Relaxed surfaces of Nb4O5N3 (Pmm2)

Miller indices refer to the conventional cell with roughly a = 3.8 Å, b = 4.1 Å, c = 9.9 Å. A slab's termination, or an adsorbate's site, needn't be the most stable one. Unless it was free, the lattice is the bulk crystal's, which may come from another functional.

A (001) slab (3 N, 4 Nb and 5 O atoms), relaxed in RPBE with the first 6 atoms held:
12
Lattice="3.8688 0 0 0 4.1251 0 0 0 23.1627" pbc="T T F"
O 1.934 2.063 6.131
Nb 0 2.063 6.708
O 0 0 6.866
N 0 2.063 8.586
Nb 0 0 8.976
O 1.934 0 9.398
O 0 0 11.085
Nb 1.934 0 11.782
N 1.934 2.063 11.972
N 1.934 0 13.695
Nb 1.934 2.063 13.897
O 0 2.063 14.478

A (001) slab (3 N, 4 Nb and 5 O atoms), relaxed in RPBE with the first 6 atoms held:
12
Lattice="3.8688 0 0 0 4.1251 0 0 0 23.1627" pbc="T T F"
O 0 2.063 6.193
Nb 1.934 2.063 6.773
N 1.934 0 6.968
N 1.934 2.063 8.702
Nb 1.934 0 8.88
O 0 0 9.57
O 1.934 0 11.271
Nb 0 0 11.695
N 0 2.063 12.01
O 0 0 13.787
Nb 0 2.063 13.904
O 1.934 2.063 14.475

A (001) slab with CO added as an adsorbate (1 C, 12 N, 16 Nb and 21 O atoms), relaxed in RPBE with the first 24 atoms held:
50
Lattice="0 8.2503 0 -7.7376 -4.1251 0 0 0 23.1627" pbc="T T F"
O -3.869 -2.063 6.193
O -3.869 2.063 6.193
O 0 2.063 6.193
O 0 6.188 6.193
Nb -5.803 -2.063 6.773
Nb -5.803 2.063 6.773
Nb -1.934 2.063 6.773
Nb -1.934 6.188 6.773
N -5.803 0 6.968
N -1.934 0 6.968
N -5.803 4.125 6.968
N -1.934 4.125 6.968
N -5.803 -2.063 8.702
N -5.803 2.063 8.702
N -1.934 2.063 8.702
N -1.934 6.188 8.702
Nb -5.803 0 8.88
Nb -1.934 0 8.88
Nb -5.803 4.125 8.88
Nb -1.934 4.125 8.88
O -3.869 0 9.57
O 0 0 9.57
O -3.869 4.125 9.57
O 0 4.125 9.57
O -5.801 -0.013 11.254
O -1.923 0.059 11.263
O -5.801 4.133 11.254
O -1.923 4.062 11.263
Nb -3.966 -0.061 11.709
Nb -3.966 4.182 11.709
Nb -0.095 0.109 11.776
Nb -0.095 4.012 11.774
N -7.574 -2.065 11.871
N -3.695 6.186 11.868
N -3.848 2.06 12.007
N -7.695 2.059 12.061
O -7.66 0.025 13.821
O -3.769 0.016 13.765
O -7.66 4.093 13.822
O -3.768 4.102 13.765
Nb -3.913 2.059 13.861
Nb -3.817 6.184 13.851
Nb -0.001 6.184 13.9
Nb -0.059 2.059 13.954
O -5.61 -2.067 14.397
O -1.878 2.058 14.397
O -5.733 2.059 14.479
O -1.884 6.184 14.504
C -7.464 -2.069 16.273
O -7.232 -2.069 17.395

A (001) slab with CO added as an adsorbate (1 C, 12 N, 16 Nb and 21 O atoms), relaxed in RPBE with the first 24 atoms held:
50
Lattice="0 8.2503 0 -7.7376 -4.1251 0 0 0 23.1627" pbc="T T F"
O -5.803 -2.063 6.131
O -5.803 2.063 6.131
O -1.934 2.063 6.131
O -1.934 6.188 6.131
Nb -3.869 -2.063 6.708
Nb -3.869 2.063 6.708
Nb 0 2.063 6.708
Nb 0 6.188 6.708
O -3.869 0 6.866
O 0 0 6.866
O -3.869 4.125 6.866
O 0 4.125 6.866
N -3.869 -2.063 8.586
N -3.869 2.063 8.586
N 0 2.063 8.586
N 0 6.188 8.586
Nb -3.869 0 8.976
Nb 0 0 8.976
Nb -3.869 4.125 8.976
Nb 0 4.125 8.976
O -5.803 0 9.398
O -1.934 0 9.398
O -5.803 4.125 9.398
O -1.934 4.125 9.398
O -7.732 0.011 11.086
O -3.875 0.011 11.086
O -7.732 4.114 11.086
O -3.875 4.114 11.086
Nb -5.803 0.021 11.798
Nb -1.934 0 11.767
Nb -5.803 4.104 11.798
Nb -1.934 4.125 11.767
N -1.916 2.062 11.949
N -1.955 6.188 11.948
N -5.801 -2.063 11.981
N -5.802 2.062 11.986
N -5.802 0.004 13.718
N -1.935 0 13.679
N -5.802 4.121 13.718
N -1.935 4.125 13.679
Nb -5.802 -2.063 13.893
Nb -5.804 2.062 13.94
Nb -1.916 2.062 13.876
Nb -1.952 6.188 13.876
O -3.831 2.062 14.446
O -0.037 6.188 14.444
O -7.734 -2.063 14.49
O -3.871 -2.063 14.491
C -5.764 2.061 16.646
O -5.707 2.058 17.782
